Relaxed crystal structures

PrNi9In2 (P4/mbm), relaxed in r2SCAN:
{"group": "P4/mbm", "cell": {"a": 8.216, "c": 4.864}, "sites": [["Pr", "2a", 0, 0, 0], ["In", "4g", 0.6239, 0.1239, 0], ["Ni", "2c", 0, 0.5, 0.5], ["Ni", "8j", 0.0667, 0.2101, 0.5], ["Ni", "8k", 0.1757, 0.6757, 0.2538]]}

Ca2Ni9B (P6/mmm), relaxed in r2SCAN:
{"group": "P6/mmm", "cell": {"a": 4.947, "c": 14.521}, "sites": [["Ca", "1a", 0, 0, 0], ["Ca", "1b", 0, 0, 0.5], ["Ca", "2e", 0, 0, 0.2402], ["B", "2c", "1/3", "2/3", 0], ["Ni", "2d", "1/3", "2/3", 0.5], ["Ni", "4h", "1/3", "2/3", 0.2344], ["Ni", "6i", 0.5, 0, 0.0968], ["Ni", "6i", 0.5, 0, 0.3669]]}

Y2Ni9B (P6/mmm), relaxed in r2SCAN:
{"group": "P6/mmm", "cell": {"a": 4.894, "c": 14.705}, "sites": [["Y", "1a", 0, 0, 0], ["Y", "1b", 0, 0, 0.5], ["Y", "2e", 0, 0, 0.2418], ["B", "2c", "1/3", "2/3", 0], ["Ni", "2d", "1/3", "2/3", 0.5], ["Ni", "4h", "1/3", "2/3", 0.235], ["Ni", "6i", 0.5, 0, 0.0985], ["Ni", "6i", 0.5, 0, 0.3678]]}

PrNi9Si2 (I41/amd), relaxed in r2SCAN:
{"group": "I4_1/amd", "origin": 1, "cell": {"a": 9.745, "c": 6.174}, "sites": [["Pr", "4a", 0, 0, 0], ["Ni", "4b", 0, 0, 0.5], ["Si", "8d", 0, 0.25, 0.625], ["Ni", "32i", 0.1251, 0.2038, 0.3144]]}

Sr2Ni9B (P6/mmm), relaxed in r2SCAN:
{"group": "P6/mmm", "cell": {"a": 5.091, "c": 14.494}, "sites": [["Sr", "1a", 0, 0, 0], ["Sr", "1b", 0, 0, 0.5], ["Sr", "2e", 0, 0, 0.2401], ["B", "2c", "1/3", "2/3", 0], ["Ni", "2d", "1/3", "2/3", 0.5], ["Ni", "4h", "1/3", "2/3", 0.2344], ["Ni", "6i", 0.5, 0, 0.0957], ["Ni", "6i", 0.5, 0, 0.367]]}

SrMg2Ni9 (P4/mbm), relaxed in r2SCAN:
{"group": "P4/mbm", "cell": {"a": 8.217, "c": 4.793}, "sites": [["Sr", "2a", 0, 0, 0], ["Mg", "4g", 0.6201, 0.1201, 0], ["Ni", "2c", 0, 0.5, 0.5], ["Ni", "8j", 0.0673, 0.2152, 0.5], ["Ni", "8k", 0.1767, 0.6767, 0.2501]]}

ThMg2Ni9 (R-3m), relaxed in r2SCAN:
{"group": "R-3m", "cell": {"a": 4.844, "c": 23.537}, "sites": [["Th", "3a", 0, 0, 0], ["Mg", "6c", 0, 0, 0.1454], ["Ni", "3b", 0, 0, 0.5], ["Ni", "6c", 0, 0, 0.334], ["Ni", "18h", 0.1652, 0.8348, 0.2481]]}
